Relaxed surfaces of K2Mo6S3Se3 (P-3)

Miller indices refer to the conventional cell with roughly a = 8.9 Å, c = 8.9 Å. A slab's termination, or an adsorbate's site, needn't be the most stable one. Unless it was free, the lattice is the bulk crystal's, which may come from another functional.

A (10-10) slab (8 K, 24 Mo, 12 S and 12 Se atoms), relaxed in r2SCAN+rVV10:
56
Lattice="8.8913 0 0 0 8.8707 0 0 0 28.9543" pbc="T T F"
Se 5.547 3.346 7.777
S 1.096 3.378 7.947
K 5.662 8.841 8.205
Se 3.337 6.345 8.261
K 1.008 8.843 8.298
S 7.785 6.267 8.406
Mo 3.294 3.872 9.182
Mo 7.766 3.879 9.186
Mo 1.118 5.368 9.442
Mo 5.587 5.375 9.441
Se 3.338 1.417 10.117
S 7.785 1.574 10.136
Mo 1.119 2.921 10.379
Mo 5.588 2.917 10.369
Mo 3.298 5.913 10.861
Mo 7.765 5.911 10.867
S 1.097 7.249 11.108
Se 5.548 7.402 11.15
Mo 3.298 3.451 11.796
Mo 7.765 3.451 11.795
Mo 1.12 4.948 12.043
Mo 5.588 4.946 12.044
S 1.096 2.583 12.849
Se 5.549 2.473 12.958
K 3.182 8.856 13.208
K 7.905 8.852 13.204
S 7.788 5.418 13.321
Se 3.337 5.471 13.467
Se 5.554 7.835 15.488
S 1.103 7.888 15.633
K 5.709 4.45 15.746
K 0.986 4.454 15.75
Se 3.342 1.962 15.996
S 7.795 1.852 16.105
Mo 3.304 8.36 16.91
Mo 7.772 8.358 16.911
Mo 1.126 0.984 17.16
Mo 5.593 0.985 17.158
Se 3.343 5.904 17.804
S 7.794 6.057 17.847
Mo 1.127 7.395 18.087
Mo 5.594 7.393 18.093
Mo 3.304 1.519 18.585
Mo 7.773 1.515 18.575
S 1.106 2.861 18.818
Se 5.553 3.018 18.837
Mo 3.304 7.931 19.513
Mo 7.773 7.938 19.512
Mo 1.125 0.556 19.768
Mo 5.597 0.563 19.773
S 1.106 7.04 20.548
K 3.229 4.465 20.749
K 7.883 4.463 20.657
Se 5.554 6.961 20.694
S 7.795 1.057 21.008
Se 3.344 1.09 21.178

A (10-12) slab (12 K, 36 Mo, 18 S and 18 Se atoms), relaxed in r2SCAN+rVV10:
84
Lattice="8.8707 0 0 0 17.7517 0 0 0 27.5061" pbc="T T F"
Se 2.568 14.904 7.763
S 7.126 5.747 7.897
Mo 0.535 4.974 8.349
Mo 4.944 14.059 8.274
Se 7.384 13.291 8.609
S 2.826 4.204 8.805
Mo 3.073 12.718 8.992
Mo 7.512 3.673 9.104
K 4.416 6.995 9.362
Mo 5.327 11.958 9.405
K 8.858 16.209 9.545
Se 5.49 16.454 9.489
Mo 0.892 2.906 9.569
S 1.049 7.28 9.558
Se 3.419 10.405 10.147
K 0.076 10.523 10.138
S 7.864 1.562 10.345
Mo 7.916 5.984 10.261
Mo 3.457 15.004 10.262
K 4.484 1.822 10.511
Mo 5.979 14.181 10.715
Mo 1.546 5.158 10.767
Se 1.466 13.502 11.098
S 6.052 4.583 11.155
Mo 3.91 12.677 11.529
Mo 8.334 3.712 11.619
Se 6.95 8.132 11.579
S 2.6 16.978 11.714
Mo 0.553 7.305 12.042
Se 6.388 11.922 11.967
S 1.829 3.066 12.077
Mo 4.975 16.261 12.087
Se 3.005 6.539 12.567
S 7.281 15.457 12.57
Mo 7.378 5.881 12.889
Mo 2.945 14.793 12.886
Se 1.065 9.69 13.238
K 8.854 0.493 13.33
Mo 5.405 13.991 13.335
S 5.429 0.701 13.418
Mo 0.962 5.078 13.383
K 4.423 9.522 13.394
K 4.448 3.838 14.112
Mo 7.909 8.282 14.123
S 3.442 12.659 14.088
K 0.016 12.868 14.176
Mo 3.466 17.12 14.171
Se 7.806 3.67 14.268
Mo 1.493 7.479 14.617
Mo 5.926 16.319 14.62
Se 5.865 6.821 14.939
S 1.59 15.655 14.936
S 7.042 10.295 15.429
Mo 3.896 14.851 15.419
Se 2.483 1.438 15.539
Mo 8.318 6.055 15.464
S 6.271 14.134 15.792
Se 1.92 5.228 15.927
Mo 0.537 9.648 15.887
Mo 4.96 0.683 15.977
S 2.818 8.777 16.351
Se 7.405 17.61 16.408
Mo 7.325 8.202 16.739
Mo 2.891 16.931 16.791
K 4.387 11.538 16.996
Mo 0.955 7.376 17.245
S 1.007 11.798 17.161
Mo 5.413 16.108 17.244
K 8.795 2.837 17.368
Se 5.451 2.956 17.359
S 7.822 6.08 17.948
Mo 7.979 10.455 17.937
Se 3.381 14.658 18.018
K 0.013 14.902 17.961
Mo 3.544 1.402 18.101
K 4.455 6.366 18.144
Mo 1.359 9.687 18.402
Mo 5.798 0.642 18.514
S 6.045 9.156 18.701
Se 1.486 0.069 18.897
Mo 8.336 8.386 19.157
Mo 3.926 17.053 19.232
S 1.744 7.613 19.61
Se 6.302 16.208 19.743

A (10-11) slab (8 K, 24 Mo, 12 S and 12 Se atoms), relaxed in r2SCAN+rVV10 with the first 20 atoms held:
56
Lattice="8.8707 0 0 4.4354 11.7504 0 0 0 29.1542" pbc="T T F"
Mo 2.939 0.695 12.639
Se 10.828 9.415 12.748
Mo 3.463 3.31 13.015
Mo 5.407 0.101 13.326
Se 2.478 5.747 13.593
Mo 5.932 2.716 13.702
S 1.6 2.214 14.269
Mo 4.96 5.145 14.255
S 7.885 10.852 14.496
K 4.435 11.042 14.469
Se 5.468 7.778 14.643
Se 7.425 4.577 14.946
Mo 3.911 1.615 14.976
K 8.871 7.696 14.963
Mo 2.936 4.041 15.533
S 6.286 1.098 15.561
Mo 3.46 6.691 15.934
Mo 5.41 3.448 16.22
Mo 5.934 6.097 16.621
S 11.456 9.041 16.593
Se 7.017 10.772 7.767
Mo 9.383 10.169 8.549
Se 5.507 1.078 8.876
K 8.895 0.687 9.006
Se 11.815 9.532 9.117
Mo 7.508 9.154 9.686
Mo 7.896 11.73 10.086
Mo 9.763 8.577 10.336
S 2.57 2.324 10.795
Mo 10.415 11.107 10.796
Mo 4.965 1.8 11.357
K 4.495 7.534 11.44
Se 5.907 10.615 11.402
Se 7.845 7.387 11.568
K 8.811 4.157 11.942
S 5.42 4.309 11.859
S 7.282 1.215 12.079
Mo 8.349 9.983 12.078
K 8.918 2.366 17.204
Se 10.305 5.547 17.202
Mo 4.968 8.563 17.174
Se 3.41 2.363 17.512
K 8.812 10.758 17.622
S 5.446 11.004 17.693
Mo 3.903 5.001 17.913
S 7.256 7.883 17.86
Mo 2.903 7.455 18.457
Se 6.388 4.374 18.559
Mo 12.425 9.97 18.871
Mo 5.407 6.83 19.171
Mo 5.814 9.387 19.535
S 10.506 8.995 20.023
S 3.404 5.824 20.248
K 8.855 6.345 20.319
Mo 3.927 8.38 20.678
S 6.204 7.806 21.34

A (01-12) slab (12 K, 36 Mo, 18 S and 18 Se atoms), relaxed in r2SCAN+rVV10:
84
Lattice="8.8707 0 0 0 17.7517 0 0 0 27.5058" pbc="T T F"
Se 2.602 6.24 7.815
S 7.096 15.276 7.841
Mo 0.51 16.039 8.261
Mo 4.972 7.096 8.355
Se 7.408 7.881 8.706
S 2.806 16.79 8.698
Mo 7.503 17.364 9.009
Mo 3.085 8.419 9.079
K 4.432 14 9.256
Mo 0.891 0.366 9.447
Se 1.054 13.609 9.429
Mo 5.334 9.193 9.512
S 5.488 4.832 9.617
K 8.841 4.969 9.628
K 4.523 1.71 10.212
S 7.885 1.742 10.217
Mo 7.891 15.056 10.21
Mo 3.483 6.132 10.31
Se 3.401 10.717 10.261
K 0.061 10.377 10.451
Mo 1.537 15.867 10.687
Mo 5.99 6.971 10.79
Se 5.894 16.521 11.092
S 1.627 7.572 11.155
Mo 8.337 17.352 11.531
Mo 3.911 8.439 11.608
Se 6.931 12.925 11.574
S 2.619 4.144 11.724
Se 1.944 0.339 12.006
S 6.277 9.102 12.032
Mo 0.534 13.742 12.03
Mo 4.994 4.871 12.101
Se 2.992 14.512 12.518
S 7.296 5.67 12.62
Mo 2.953 6.316 12.919
Mo 7.371 15.192 12.855
Se 5.493 2.517 13.324
K 8.866 2.836 13.269
S 0.999 11.52 13.34
Mo 0.96 15.99 13.325
Mo 5.408 7.123 13.39
K 4.406 11.584 13.454
K 0.029 8.363 14.052
Mo 7.898 12.824 14.116
Mo 3.475 3.958 14.181
S 3.437 8.427 14.166
K 4.44 17.111 14.237
Se 7.813 17.43 14.182
Mo 1.482 13.631 14.587
Mo 5.936 4.756 14.651
S 6.01 14.278 14.886
Se 1.444 5.436 14.988
Mo 8.312 15.077 15.404
Se 2.491 1.857 15.5
Mo 3.901 6.206 15.476
S 7.029 10.846 15.474
S 1.816 15.804 15.782
Se 6.376 7.023 15.932
Mo 0.524 11.508 15.898
Mo 4.969 2.595 15.975
Se 7.412 3.426 16.414
S 2.808 12.375 16.351
Mo 7.316 12.976 16.715
Mo 2.898 4.08 16.819
K 4.375 9.57 17.055
Se 1.034 9.231 17.245
Mo 0.952 13.815 17.196
S 5.421 0.453 17.288
K 8.783 0.485 17.293
Mo 5.415 4.892 17.295
K 4.465 14.979 17.877
S 7.818 15.115 17.889
Mo 7.972 10.755 17.993
Mo 3.545 1.83 18.059
Se 3.382 6.338 18.077
K 0.003 5.948 18.25
Mo 1.35 11.529 18.427
Mo 5.803 2.583 18.497
S 1.629 3.158 18.807
Se 5.899 12.066 18.799
Mo 3.925 3.908 19.245
Mo 8.334 12.852 19.15
S 6.21 4.672 19.665
Se 1.833 13.707 19.691

A (02-21) slab (12 K, 36 Mo, 18 S and 18 Se atoms), relaxed in r2SCAN+rVV10:
84
Lattice="8.8707 0 0 -4.4354 19.3711 0 0 0 29.5207" pbc="T T F"
Se 2.727 5.193 7.765
S 5.628 2.983 8.415
K 0.114 3.308 8.572
Mo 5.071 5.54 8.751
Se 7.48 6.014 9.533
S 2.709 1.145 9.643
Mo 3.589 3.6 9.699
Se 1.173 18.247 9.987
Mo 3.155 6.148 10.104
K 4.522 18.571 10.263
Mo 5.092 1.497 10.387
Mo 6.072 4.001 10.629
Mo 5.395 6.525 10.953
S 1.705 4.208 11.236
S 7.381 1.838 11.308
Se -1.868 16.399 11.27
Mo -0.871 18.915 11.479
Mo 3.032 2.153 11.896
S 1.063 14.221 11.876
Mo 3.972 4.658 12.134
Mo 0.6 16.758 12.139
K 4.459 14.233 12.209
K 0.108 6.845 12.366
Se 3.42 7.261 12.438
Mo 1.574 19.271 12.373
Mo 5.472 2.523 12.789
S 6.322 4.922 12.917
Se 1.519 0.213 13.019
Se 3.048 17.095 13.017
S -1.852 12.374 13.137
Mo -0.93 14.807 13.241
Se 1.018 10.072 13.457
K 4.369 10.173 13.709
Mo -1.445 17.435 13.658
Mo 3.96 0.564 13.879
Mo 0.522 12.689 13.873
K 0.078 3.134 14.006
Mo 1.511 15.149 14.128
S 3.479 3.101 14.167
Mo 1.002 17.777 14.542
Se 6.898 8.228 14.74
Se 6.408 0.912 14.781
S 2.819 13.005 14.77
S -2.819 15.506 14.751
Mo -1.002 10.734 14.979
S 0.957 6.039 15.353
Mo -1.511 13.362 15.393
K 4.357 6.006 15.515
Mo 0.476 8.576 15.642
Mo -0.522 15.822 15.648
K 4.502 18.338 15.812
Mo 1.445 11.076 15.863
Se -1.018 18.439 16.064
Mo 0.93 13.704 16.28
S 1.852 16.137 16.383
Se 2.916 8.927 16.501
Se 5.822 11.416 16.503
S 6.984 4.218 16.603
Mo -1.037 6.617 16.732
Se 1.015 1.879 17.083
Mo -1.574 9.24 17.148
K 4.328 2.295 17.155
K 4.412 14.278 17.312
Mo 0.464 4.482 17.387
Mo -0.6 11.753 17.382
Mo 1.403 6.987 17.625
S -1.063 14.29 17.644
Mo 0.871 9.596 18.041
S 5.925 7.302 18.212
S 2.73 4.932 18.285
Se 1.868 12.112 18.25
Mo 7.911 2.615 18.568
Mo 7.234 5.139 18.892
Mo -0.657 7.643 19.134
K 4.349 9.94 19.258
Mo 1.28 2.992 19.417
Se -1.173 10.265 19.533
Mo 0.846 5.54 19.821
S 1.726 7.995 19.878
Se 5.826 3.126 19.987
Mo -0.636 3.6 20.77
K 4.321 5.832 20.949
S -1.193 6.157 21.106
Se 1.708 3.947 21.756

A (01-11) slab (8 K, 24 Mo, 12 S and 12 Se atoms), relaxed in r2SCAN+rVV10:
56
Lattice="8.8707 0 0 -4.4354 11.7504 0 0 0 29.2472" pbc="T T F"
Se 2.662 6.053 7.776
Mo 5.018 6.661 8.599
S 5.55 4.118 9.032
K 0.066 4.43 9.115
Se -1.432 7.318 9.201
Mo 3.119 7.662 9.715
Mo 3.525 5.098 10.093
Mo 5.363 8.251 10.404
S 2.629 2.746 10.772
Mo 6.019 5.734 10.849
Mo 5.016 3.292 11.356
S 1.658 6.159 11.378
Se 3.411 9.417 11.614
Se 5.505 0.663 11.743
K 0.082 9.016 11.653
K -0.011 0.879 11.913
S 7.317 3.86 12.128
Mo 3.934 6.83 12.101
Mo 2.973 4.381 12.614
S -2.578 7.303 12.751
Mo 3.49 1.749 13
Mo 5.423 4.979 13.343
Se -1.929 11.038 13.533
Mo 5.943 2.338 13.732
Se 1.454 2.853 14.258
K 0.033 5.932 14.336
Mo 0.532 11.64 14.265
S 3.446 5.951 14.504
S 0.99 9.117 14.743
K 4.402 9.136 14.911
Se 7.417 0.464 14.989
Mo 3.903 3.428 14.983
Mo 2.927 0.98 15.515
Se 6.364 4.03 15.714
Mo -0.987 10.089 15.904
Mo 5.38 1.568 16.247
S -1.857 7.765 16.496
Mo 1.462 10.686 16.633
Mo 0.502 8.238 17.146
S -2.882 11.208 17.119
K 0.011 2.438 17.334
Se 3.366 2.654 17.504
Se 1.024 5.651 17.634
K 4.353 6.052 17.594
Mo 3.854 0.025 17.891
S 2.778 8.908 17.869
Mo -1.584 9.334 18.398
S 6.241 0.571 18.475
Mo -0.928 6.817 18.843
Mo 0.91 9.969 19.154
Mo 1.316 7.405 19.532
Se 5.867 7.75 20.047
K 4.37 10.638 20.132
S -1.114 10.949 20.216
Mo -0.583 8.406 20.648
Se 1.773 9.015 21.471

A (20-23) slab (20 K, 60 Mo, 30 S and 30 Se atoms), relaxed in r2SCAN+rVV10 with the first 76 atoms held:
140
Lattice="8.8707 0 0 4.4354 29.1097 0 0 0 30.639" pbc="T T F"
Mo 9.843 9.26 12.18
S 10.721 27.386 12.222
Se 7.425 1.809 12.315
Se 10.316 19.918 12.38
Mo 7.899 12.466 12.516
S 11.456 23.45 12.473
Se 5.468 5.005 12.656
Mo 2.936 1.166 12.782
Mo 3.911 19.223 12.945
Mo 4.96 22.826 12.943
K 8.871 4.862 12.954
S 7.885 8.047 13.127
K 4.435 8.238 13.138
Mo 10.367 11.747 13.071
Mo 5.41 0.448 13.337
S 6.035 11.142 13.526
Se 6.392 18.501 13.473
S 7.271 22.098 13.516
Se 6.914 14.739 13.569
Mo 3.46 3.683 13.705
K 8.871 25.002 13.904
S 5.421 25.193 13.915
Mo 11.81 21.493 13.971
Mo 8.346 10.414 14.099
Mo 9.395 14.017 14.097
K 4.435 28.378 14.088
Mo 5.934 2.964 14.26
Se 7.838 28.235 14.386
Mo 5.407 20.774 14.526
S 1.85 9.79 14.569
Se 1.446 2.322 14.727
Se 2.99 13.322 14.661
S 2.585 5.854 14.819
Mo 12.334 23.98 14.862
Se 9.903 16.519 15.003
Mo 7.372 12.68 15.129
Mo 3.911 1.627 15.291
Mo 4.96 5.23 15.289
K 4.435 16.376 15.3
Mo 5.932 23.261 15.417
S 3.45 19.561 15.473
K 8.871 19.752 15.484
Mo 9.846 11.961 15.683
Se 6.392 0.905 15.82
S 7.271 4.502 15.862
S 10.47 22.656 15.873
Se 11.349 26.252 15.915
Mo 7.896 15.196 16.051
Mo 2.939 3.897 16.318
K 8.871 7.406 16.25
S 5.421 7.597 16.261
K 4.435 10.782 16.435
Mo 3.911 21.928 16.445
Mo 4.96 25.531 16.444
Mo 10.37 14.478 16.606
Se 7.838 10.639 16.732
Mo 5.407 3.178 16.873
S 6.286 21.304 16.915
Se 7.425 24.836 17.008
Se 5.881 13.835 17.073
Mo 3.463 6.384 17.209
S 7.02 17.367 17.166
Se 5.468 28.033 17.349
Mo 11.807 24.194 17.475
Mo 8.347 13.141 17.638
Mo 9.395 16.743 17.636
K 8.871 27.889 17.647
S 3.45 1.965 17.82
K 8.871 2.156 17.831
Mo 5.932 5.665 17.763
Mo 5.41 23.475 18.03
S 1.6 5.06 18.219
Se 1.957 12.419 18.166
S 2.836 16.016 18.209
Se 2.478 8.656 18.262
Mo 12.331 26.71 18.398
S 2.659 0.43 7.819
Mo 9.374 28.845 8.35
Se 11.414 20.826 8.879
S 11.666 28.113 8.865
K 8.882 1.654 9.103
S 5.461 2.157 9.281
Mo 7.489 27.632 9.272
Mo 4.925 20.08 9.506
Mo 9.747 26.927 9.803
Se 7.369 19.381 9.939
Mo 3.46 0.955 10.137
S 7.124 11.885 10.189
Se 5.465 22.633 10.347
Mo 3.062 18.856 10.428
K 8.84 22.436 10.445
Mo 5.963 0.199 10.709
Mo 9.409 11.196 10.719
S 7.86 25.679 10.752
Mo 5.318 18.175 10.942
K 4.49 25.907 10.864
Se 2.483 3.244 11.225
S 6.047 28.773 11.217
S 2.843 10.545 11.259
Mo 3.438 21.303 11.332
K 4.414 13.359 11.476
Mo 7.552 9.984 11.64
S 9.863 13.687 11.616
Mo 4.966 2.498 11.733
Mo 8.337 27.968 11.749
K 8.924 16.893 11.797
Se 3.417 16.756 11.927
Mo 5.97 20.565 11.897
K 4.375 18.866 18.531
S 9.863 19.052 18.636
Mo 7.34 15.415 18.678
Mo 3.908 4.329 18.802
Mo 4.96 7.97 18.802
K 8.887 22.349 18.927
Mo 5.751 25.986 18.916
Se 3.405 22.159 19.057
S 6.3 3.701 19.248
Mo 9.856 14.676 19.249
Se 7.402 7.216 19.335
Se 10.335 25.42 19.404
Mo 7.986 17.796 19.595
Mo 2.897 6.614 19.84
Se 5.461 10.417 19.816
Mo 3.908 24.777 19.847
K 8.814 10.252 19.929
S 7.873 13.449 20.109
Mo 10.246 17.106 20.125
K 4.476 13.769 20.283
Mo 5.415 5.862 20.408
S 6.067 16.585 20.524
Se 6.283 24.041 20.488
Mo 3.549 9.004 20.788
Mo 8.369 15.886 21.045
K 8.853 4.968 21.336
Mo 5.802 8.31 21.307
Se 3.37 4.544 21.378
S 10.658 15.192 21.565
Se 1.497 7.826 21.798
Mo 3.929 7.09 22.225
Se 6.296 6.344 22.872

A (11-20) slab (12 K, 36 Mo, 18 S and 18 Se atoms), relaxed in r2SCAN+rVV10:
84
Lattice="8.8913 0 0 0 15.3645 0 0 0 30.4102" pbc="T T F"
Se 5.565 8.149 7.809
S 1.113 8.121 7.974
Se 3.336 5.321 8.851
S 7.786 5.435 8.986
Mo 3.326 7.909 9.251
Mo 7.796 7.909 9.263
Se 3.336 10.515 9.691
Mo 1.103 6.486 9.812
Mo 5.575 6.484 9.804
S 7.783 10.373 9.78
Mo 1.105 9.073 10.236
Mo 5.572 9.078 10.233
K 3.229 2.688 10.906
K 5.665 12.633 10.894
K 7.894 2.737 10.974
K 1.001 12.568 10.991
Mo 3.328 6.254 11.308
Mo 7.793 6.261 11.319
Mo 3.329 8.842 11.73
Mo 7.793 8.842 11.738
S 1.116 4.966 11.808
Se 5.561 4.82 11.856
Se 5.561 0.491 12.153
S 1.11 0.475 12.325
Mo 1.107 7.423 12.279
Mo 5.57 7.422 12.277
S 1.115 9.879 12.63
Se 5.562 9.994 12.737
Se 3.331 13.022 13.278
S 7.784 13.141 13.374
S 7.786 7.201 13.628
Mo 3.324 0.248 13.708
Mo 7.789 0.244 13.706
Se 3.335 7.162 13.772
S 7.783 2.698 14.216
Se 3.33 2.852 14.178
Mo 1.102 14.196 14.243
Mo 5.568 14.19 14.236
Mo 1.103 1.424 14.664
Mo 5.567 1.423 14.66
K 0.975 5.167 15.208
K 5.701 5.162 15.212
K 3.19 10.202 15.198
K 7.916 10.197 15.202
Mo 7.789 13.941 15.746
Mo 3.325 13.942 15.75
Mo 3.323 1.174 16.174
Mo 7.789 1.168 16.167
Se 5.561 12.512 16.233
S 1.109 12.667 16.194
Se 5.557 8.202 16.638
Mo 1.102 15.12 16.704
Mo 5.567 15.116 16.702
S 1.106 8.163 16.782
S 1.108 2.223 17.036
Se 5.56 2.343 17.132
Se 3.329 5.371 17.673
S 7.776 5.485 17.78
Mo 3.321 7.942 18.133
Mo 7.784 7.942 18.132
S 7.781 14.889 18.085
Se 3.331 14.874 18.257
S 7.775 10.399 18.602
Se 3.33 10.544 18.554
Mo 1.099 6.523 18.672
Mo 5.562 6.522 18.68
Mo 1.098 9.104 19.091
Mo 5.563 9.111 19.102
K 7.89 2.796 19.419
K 0.997 12.628 19.436
K 3.227 2.731 19.516
K 5.662 12.676 19.504
Mo 3.319 6.287 20.177
Mo 7.786 6.291 20.174
S 1.108 4.992 20.63
Mo 3.317 8.881 20.606
Mo 7.788 8.878 20.598
Se 5.555 4.85 20.719
Mo 1.095 7.455 21.147
Mo 5.566 7.455 21.159
S 1.105 9.929 21.424
Se 5.555 10.044 21.559
S 7.778 7.244 22.436
Se 3.326 7.215 22.601

A (02-23) slab (20 K, 60 Mo, 30 S and 30 Se atoms), relaxed in r2SCAN+rVV10 with the first 76 atoms held:
140
Lattice="8.8707 0 0 -4.4354 29.1097 0 0 0 30.7162" pbc="T T F"
S 6.286 8.503 12.313
Mo -3.46 26.626 12.276
S 7.271 5.013 12.407
Se 6.914 12.363 12.473
Se 5.881 15.982 12.458
Mo 3.463 23.434 12.591
Se 5.468 1.784 12.733
K 0 2.108 12.797
Mo 2.939 5.607 12.877
Mo 0.524 13.057 13.037
Mo -0.524 16.704 12.987
Mo -2.939 24.153 13.146
K 0 27.652 13.227
Se 3.403 27.976 13.29
Mo 5.407 6.326 13.432
Se 2.99 13.779 13.566
Se 1.957 17.398 13.55
S 1.6 24.747 13.616
Mo 3.46 3.134 13.747
S 2.585 21.257 13.711
S 0.986 10.696 14.005
Mo -1.499 14.394 14.068
K 0 7.512 14.177
K 4.435 10.734 14.193
Mo 4.96 21.87 14.195
Mo 3.911 25.486 14.175
Mo 5.934 3.853 14.302
S 3.45 7.55 14.365
Mo 0.975 15.112 14.623
S -2.585 26.099 14.659
Se 2.478 0.849 14.819
Se 1.446 4.468 14.804
S -1.6 22.609 14.753
Mo -0.972 11.92 14.938
Se 5.468 19.38 15.08
K 0 19.704 15.143
Mo 2.939 23.203 15.223
Mo 3.911 5.19 15.333
Mo 4.96 1.543 15.383
Mo 1.496 12.639 15.493
K 4.435 16.138 15.573
Se -1.033 16.462 15.636
Mo -3.463 23.922 15.778
Se 7.425 2.265 15.912
Se 6.392 5.884 15.897
S 6.035 13.234 15.963
S 7.02 9.744 16.057
Mo 3.46 20.73 16.093
Mo 2.936 2.88 16.415
S 0.986 28.292 16.352
Mo 0.524 10.357 16.541
Mo -0.524 13.972 16.521
K 0 25.108 16.523
K 4.435 28.33 16.539
Mo -2.936 21.449 16.648
S 3.45 25.146 16.711
Mo 5.41 3.599 16.969
S 1.85 14.585 17.006
S 2.836 11.095 17.1
Se 2.478 18.445 17.166
Se 1.446 22.064 17.151
Mo 3.463 0.406 17.284
Se 1.033 7.866 17.426
K 4.435 8.191 17.49
Mo -1.496 11.689 17.57
Mo 4.96 19.139 17.73
Mo 3.911 22.786 17.68
Mo 5.932 1.126 17.839
K 0 4.625 17.919
Se 3.403 4.949 17.983
Mo 0.972 12.409 18.125
Se -2.478 23.48 18.243
S 1.6 1.72 18.309
Se -1.446 19.861 18.259
Mo -0.975 9.216 18.44
S -1.85 27.34 18.403
Se 2.57 6.282 7.78
Mo 4.936 7.032 8.434
Se 7.367 7.79 8.863
S -1.791 15.127 9.078
S 5.463 4.624 9.362
K 0.003 4.968 9.387
Mo 3.054 8.247 9.351
Mo 0.499 15.826 9.581
Mo 5.307 8.953 9.877
S 2.796 16.51 10.103
Se 2.59 23.974 10.141
Mo 3.458 5.811 10.237
K 4.418 13.693 10.291
Se 1.031 13.271 10.432
Mo -1.375 17.052 10.495
Mo 5.963 6.571 10.808
Mo 4.966 24.714 10.79
Se 3.383 10.348 10.857
K 0.04 9.985 10.956
Mo 0.886 17.738 11.02
Se -1.457 25.366 11.246
S 1.613 7.111 11.307
S 2.572 3.645 11.386
Mo -0.992 14.615 11.401
S 5.427 22.208 11.702
Mo 3.117 25.924 11.717
Mo 4.966 4.285 11.811
Mo 3.904 7.906 11.844
K -0.051 22.335 11.755
K 4.511 19 11.901
Mo 1.529 15.348 11.964
S -0.982 19.007 11.967
S 5.417 16.835 18.75
K -0.076 16.842 18.816
Mo 2.906 20.495 18.752
Mo 3.905 2.447 18.905
Mo 0.531 27.937 18.872
Mo 1.318 9.918 18.999
K 4.486 13.508 18.961
S -0.992 13.635 19.015
S 6.299 3.088 19.33
Mo 5.428 21.228 19.316
S 2.822 28.731 19.409
Se 5.893 10.476 19.47
Mo 3.549 18.104 19.696
K 4.395 25.858 19.76
Mo 2.908 0.162 19.908
Mo -0.531 11.129 19.926
Se 1.052 25.495 19.859
Mo 5.81 18.791 20.222
Se 3.405 22.572 20.284
K 0.017 22.149 20.425
Mo 5.413 0.922 20.479
Se 1.846 11.868 20.575
S 1.639 19.332 20.613
Mo -0.872 26.889 20.839
Mo 3.936 20.017 21.135
K -0.003 1.765 21.329
S 3.408 2.109 21.354
Mo 1.381 27.596 21.366
S -2.644 20.715 21.638
Se -2.932 28.053 21.853
Mo -0.501 28.81 22.282
Se 6.301 0.451 22.936
